Relaxed crystal structures

ScSCl (Pmmn), relaxed in r2SCAN+D4:
{"group": "Pmmn", "origin": 2, "cell": {"a": 3.679, "b": 5.092, "c": 7.445}, "sites": [["Sc", "2a", 0.25, 0.25, 0.14], ["S", "2b", 0.25, 0.75, 0.1018], ["Cl", "2b", 0.25, 0.75, 0.6326]]}

ScOI (Pmmn), relaxed in r2SCAN+D4:
{"group": "Pmmn", "origin": 2, "cell": {"a": 3.702, "b": 3.969, "c": 9.479}, "sites": [["Sc", "2a", 0.25, 0.25, 0.0926], ["O", "2b", 0.25, 0.75, 0.025], ["I", "2b", 0.25, 0.75, 0.6752]]}

ScOAt (Pmmn), relaxed in r2SCAN+D4:
{"group": "Pmmn", "origin": 2, "cell": {"a": 3.761, "b": 3.991, "c": 9.709}, "sites": [["Sc", "2a", 0.25, 0.25, 0.0879], ["O", "2b", 0.25, 0.75, 0.0232], ["At", "2b", 0.25, 0.75, 0.6752]]}

LuOAt (Pmmn), relaxed in r2SCAN+D4:
{"group": "Pmmn", "origin": 2, "cell": {"a": 3.905, "b": 4.122, "c": 10}, "sites": [["Lu", "2a", 0.25, 0.25, 0.0952], ["O", "2b", 0.25, 0.75, 0.0192], ["At", "2b", 0.25, 0.75, 0.6679]]}

ScOI (C2/m), relaxed in r2SCAN+D4:
{"group": "C2/m", "cell": {"a": 20.348, "b": 3.856, "c": 7.199, "beta": 106.59}, "sites": [["Sc", "4i", 0.2996, 0, 0.9143], ["Sc", "4i", 0.2982, 0, 0.4148], ["O", "4i", 0.2447, 0, 0.1169], ["O", "4i", 0.2447, 0, 0.6244], ["I", "4i", 0.4148, 0, 0.2611], ["I", "4i", 0.8963, 0, 0.7444]]}

ScOI (Pmmn), relaxed in r2SCAN+rVV10:
{"group": "Pmmn", "origin": 2, "cell": {"a": 3.7, "b": 3.965, "c": 9.382}, "sites": [["Sc", "2a", 0.25, 0.25, 0.0936], ["O", "2b", 0.25, 0.75, 0.0253], ["I", "2b", 0.25, 0.75, 0.6718]]}

ScOI (P21/c), relaxed in r2SCAN+D4:
{"group": "P2_1/c", "cell": {"a": 10.522, "b": 3.934, "c": 7.206, "beta": 112.65}, "sites": [["Sc", "4e", 0.095, 0.2475, 0.1787], ["O", "4e", 0.016, 0.7442, 0.134], ["I", "4e", 0.3156, 0.0356, 0.0522]]}

ScSF (Pmmn), relaxed in r2SCAN+D4:
{"group": "Pmmn", "origin": 2, "cell": {"a": 3.462, "b": 5.068, "c": 6.382}, "sites": [["Sc", "2a", 0.25, 0.25, 0.1681], ["S", "2b", 0.25, 0.75, 0.136], ["F", "2b", 0.25, 0.75, 0.6613]]}
